Relaxed structures from a DFT study of Cl substituting for Al at the (211) twin boundary in θ-CuAl2

They can include metastable forms and reference structures, such as a clean host or a free molecule. Learned potentials proposed many of the starting structures, and made any amorphous part.

A slab (Al95ClCu48), relaxed in r2SCAN with the first 24 atoms held:
144
Lattice="6.8402 -4.8015 0 1.689 9.603 0 0 0 39.64" pbc="T T F"
Cu 1.571 2.317 17.955
Cu 2.416 7.118 17.955
Al 5.417 0.649 18.338
Al 6.262 5.45 18.338
Al 0.703 0.057 18.611
Al 1.547 4.858 18.611
Al 2.96 -1.743 18.666
Al 3.805 3.059 18.666
Al 6.166 -2.003 18.966
Al 7.01 2.799 18.966
Cu 3.075 0.682 19.226
Cu 3.92 5.484 19.226
Cu 1.445 2.041 20.403
Cu 2.289 6.843 20.403
Al 4.431 -0.789 20.708
Al 5.276 4.013 20.708
Al 5.963 -3.666 20.989
Al 6.808 1.135 20.989
Al 1.511 -0.405 21.178
Al 2.356 4.396 21.178
Al 3.778 1.839 21.382
Al 4.623 6.64 21.382
Cu 6.763 -1.296 21.505
Cu 7.607 3.505 21.505
Cu 6.272 -1.974 6.479
Cu 7.117 2.827 6.478
Al 3.359 1.127 6.885
Al 4.205 5.928 6.884
Al 6.204 0.476 6.982
Al 7.049 5.277 6.982
Al 1.706 3.534 7.054
Al 2.553 8.335 7.052
Al 4.051 -1.525 7.245
Al 4.897 3.276 7.245
Cu 0.912 1.219 7.473
Cu 1.757 6.02 7.472
Cu 2.39 -0.258 8.72
Cu 3.235 4.543 8.72
Al 6.266 -2.082 8.969
Al 7.111 2.719 8.968
Al 4.765 0.568 9.3
Al 5.61 5.37 9.301
Al 2.396 2.202 9.425
Al 3.241 7.004 9.424
Al 0.069 0.074 9.654
Al 0.914 4.876 9.654
Cu 3.916 -1.747 9.847
Cu 4.761 3.054 9.847
Cu 5.396 -3.219 11.072
Cu 6.24 1.583 11.071
Al 2.408 -0.238 11.268
Al 3.254 4.564 11.268
Al 0.892 2.425 11.59
Al 1.737 7.227 11.589
Al 5.387 -0.747 11.685
Al 6.231 4.054 11.686
Al 3.903 1.904 11.992
Al 4.747 6.705 11.992
Cu 0.053 0.095 12.217
Cu 0.898 4.896 12.216
Cu 2.397 3.426 13.382
Cu 3.241 8.228 13.382
Al 5.398 -3.161 13.616
Al 6.244 1.64 13.615
Al 3.896 -0.515 13.931
Al 4.74 4.286 13.932
Al 1.566 1.102 13.999
Al 2.41 5.904 13.998
Al 6.888 -1.028 14.344
Al 7.732 3.774 14.344
Cu 3.903 1.956 14.552
Cu 4.748 6.757 14.551
Cu 5.387 0.509 15.748
Cu 6.232 5.311 15.749
Al 2.401 3.473 15.912
Al 3.247 8.275 15.912
Al 6.88 -3.413 16.192
Al 7.724 1.388 16.192
Al 4.513 -1.814 16.405
Al 5.359 2.986 16.405
Al 3.06 0.781 16.674
Al 3.904 5.583 16.672
Cu 6.894 -0.931 16.895
Cu 7.739 3.87 16.895
Cu 5.308 0.257 22.737
Cu 6.148 5.056 22.737
Al 2.28 6.81 22.947
Al 1.433 2.012 22.951
Al 5.286 -2.23 23.382
Al 2.982 -0.614 23.357
Al 6.129 2.571 23.386
Al 3.824 4.187 23.358
Al 7.614 -0.13 23.698
Al 8.454 4.671 23.689
Cu 3.782 1.714 23.922
Cu 4.626 6.515 23.924
Cu 2.273 3.169 25.092
Cu 3.109 7.973 25.084
Al 5.283 0.178 25.293
Al 6.121 4.977 25.289
Al 6.773 -2.475 25.607
Al 7.613 2.316 25.608
Al 2.283 0.703 25.733
Al 3.123 5.506 25.732
Al 3.784 -1.94 26.018
Al 4.626 2.843 26.037
Cu 8.461 4.649 26.241
Cu 7.622 -0.155 26.256
Cu 5.286 -3.477 27.406
Cu 6.127 1.309 27.424
Al 3.117 7.93 27.643
Al 2.277 3.115 27.666
Al 4.621 5.253 27.94
Al 3.767 0.471 27.964
Al 6.941 3.646 28.019
Al 6.131 -1.159 28.064
Al 0.788 0.988 28.379
Al 1.641 5.769 28.398
Cu 3.769 -1.995 28.535
Cu 4.62 2.78 28.579
Cu 2.279 -0.531 29.797
Cu 3.155 4.245 29.821
Al 5.319 -3.478 29.949
Al 6.169 1.286 29.998
Al 1.616 8.22 30.161
Al 0.782 3.431 30.311
Al 4.013 6.566 30.269
Al 3.127 1.799 30.373
Al 4.628 -0.864 30.636
Al 5.553 3.936 30.626
Cu 0.788 1.007 30.934
Cu 1.66 5.72 30.964
Cu 6.084 -2.354 32.096
Cu 7.088 2.457 32.141
Al 2.471 -0.047 32.389
Al 3.308 4.517 32.444
Al 4.754 1.665 32.61
Al 7.84 4.779 32.59
Al 5.453 6.472 32.614
Al 2.726 7.291 32.605
Al 6.975 -0.06 32.691
Cu 4.641 -0.753 33.124
Cu 5.539 4.019 33.103
Cl 1.793 4.004 34.199

A slab (Al95ClCu48), relaxed in r2SCAN with the first 24 atoms held:
144
Lattice="6.8402 -4.8015 0 1.689 9.603 0 0 0 39.64" pbc="T T F"
Cu 1.571 2.317 17.955
Cu 2.416 7.118 17.955
Al 5.417 0.649 18.338
Al 6.262 5.45 18.338
Al 0.703 0.057 18.611
Al 1.547 4.858 18.611
Al 2.96 -1.743 18.666
Al 3.805 3.059 18.666
Al 6.166 -2.003 18.966
Al 7.01 2.799 18.966
Cu 3.075 0.682 19.226
Cu 3.92 5.484 19.226
Cu 1.445 2.041 20.403
Cu 2.289 6.843 20.403
Al 4.431 -0.789 20.708
Al 5.276 4.013 20.708
Al 5.963 -3.666 20.989
Al 6.808 1.135 20.989
Al 1.511 -0.405 21.178
Al 2.356 4.396 21.178
Al 3.778 1.839 21.382
Al 4.623 6.64 21.382
Cu 6.763 -1.296 21.505
Cu 7.607 3.505 21.505
Cu 6.271 -1.975 6.48
Cu 7.114 2.827 6.48
Al 3.357 1.126 6.884
Al 4.203 5.929 6.886
Al 6.202 0.475 6.984
Al 7.047 5.276 6.985
Al 1.705 3.533 7.055
Al 2.551 8.335 7.052
Al 4.05 -1.524 7.246
Al 4.894 3.275 7.249
Cu 0.91 1.218 7.473
Cu 1.755 6.02 7.473
Cu 2.388 -0.259 8.722
Cu 3.233 4.543 8.721
Al 6.266 -2.081 8.969
Al 7.109 2.719 8.97
Al 4.763 0.569 9.301
Al 5.607 5.37 9.302
Al 2.395 2.202 9.425
Al 3.239 7.004 9.425
Al 0.066 0.074 9.655
Al 0.912 4.876 9.656
Cu 3.915 -1.747 9.848
Cu 4.758 3.055 9.85
Cu 5.394 -3.219 11.072
Cu 6.239 1.583 11.072
Al 2.407 -0.238 11.27
Al 3.252 4.565 11.27
Al 0.89 2.426 11.591
Al 1.735 7.227 11.591
Al 5.386 -0.746 11.686
Al 6.23 4.055 11.687
Al 3.901 1.905 11.994
Al 4.746 6.705 11.993
Cu 0.051 0.095 12.218
Cu 0.897 4.897 12.219
Cu 2.395 3.426 13.383
Cu 3.24 8.228 13.382
Al 5.397 -3.162 13.616
Al 6.242 1.641 13.617
Al 3.894 -0.515 13.932
Al 4.738 4.286 13.933
Al 1.564 1.102 14
Al 2.408 5.905 14.001
Al 6.887 -1.028 14.345
Al 7.731 3.775 14.346
Cu 3.902 1.956 14.553
Cu 4.747 6.758 14.552
Cu 5.386 0.509 15.749
Cu 6.23 5.311 15.749
Al 2.4 3.474 15.913
Al 3.245 8.276 15.913
Al 6.879 -3.413 16.192
Al 7.722 1.389 16.194
Al 4.513 -1.814 16.405
Al 5.358 2.986 16.405
Al 3.06 0.781 16.675
Al 3.902 5.583 16.673
Cu 6.893 -0.931 16.896
Cu 7.738 3.871 16.896
Cu 5.306 0.255 22.736
Cu 6.15 5.059 22.739
Al 1.434 2.009 22.947
Al 2.282 6.814 22.949
Al 5.289 -2.23 23.381
Al 2.979 -0.617 23.358
Al 6.131 2.571 23.38
Al 3.828 4.189 23.357
Al 7.617 -0.132 23.683
Al 8.457 4.67 23.701
Cu 3.782 1.711 23.919
Cu 4.63 6.519 23.929
Cu 2.275 3.169 25.087
Cu 3.115 7.971 25.098
Al 5.277 0.167 25.281
Al 6.125 4.988 25.296
Al 6.772 -2.483 25.605
Al 7.627 2.319 25.597
Al 2.275 0.701 25.721
Al 3.134 5.504 25.738
Al 4.633 2.857 26.012
Al 3.77 -1.945 26.06
Cu 7.626 -0.149 26.228
Cu 8.463 4.658 26.255
Cu 5.266 -3.477 27.439
Cu 6.126 1.315 27.392
Al 2.271 3.123 27.645
Al 3.116 7.94 27.677
Al 3.747 0.445 27.922
Al 6.051 -1.14 27.965
Al 6.929 3.647 27.979
Al 4.595 5.275 27.98
Al 0.782 0.981 28.407
Al 1.647 5.772 28.381
Cu 4.614 2.789 28.542
Cu 3.751 -1.996 28.633
Cu 2.255 -0.543 29.894
Al 6.194 1.325 29.933
Cu 3.127 4.233 29.859
Al 5.366 -3.411 30.004
Al 0.71 3.482 30.09
Al 1.563 8.26 30.146
Al 3.151 1.758 30.231
Al 4.003 6.521 30.41
Al 5.545 3.978 30.562
Al 4.654 -0.818 30.714
Cu 0.832 1.051 31.031
Cu 1.652 5.771 30.967
Cu 6.985 2.562 32.122
Cu 6.289 -2.227 32.226
Al 2.155 3.11 32.281
Al 4.719 1.658 32.444
Al 2.527 -0.032 32.489
Al 7.577 4.894 32.516
Al 6.905 0.115 32.588
Al 2.596 7.444 32.601
Al 5.519 6.733 32.674
Cu 5.282 4.201 33.028
Cu 4.713 -0.656 33.217
Cl 3.254 3.879 34.161
